Relaxed point defects in Lu3Y2Pt2Sn (I-42m)

Each is one defect in a periodic cell, named by the atoms that it adds and removes. Nearby atoms may have rearranged, and its site needn't be the most stable one. Unless it was free, the lattice is the bulk crystal's, which may come from another functional.

One interstitial H atom (HLu6Pt4Sn2Y4), relaxed in r2SCAN with the lattice free:
17
Lattice="-7.6143 0 0 -7.6143 -7.6143 0 19.0359 19.0358 6.8262" pbc="T T T"
Y -8.829 -1.225 1.474
Y -6.378 1.227 1.474
Lu -4.983 -2.62 1.551
Lu -2.61 2.622 1.551
Pt -4.851 2.754 3.406
Lu 0.011 3.808 3.405
Pt -2.742 4.862 3.406
Pt 1.065 6.561 3.405
Lu 3.818 7.615 3.405
Pt 6.571 8.67 3.405
Lu 1.197 8.802 5.26
Y 5.044 10.197 5.337
Y 10.207 12.648 5.337
Lu 6.439 14.043 5.26
H 3.818 11.423 6.819
Sn 7.625 11.423 6.819
Sn 11.432 15.23 6.819
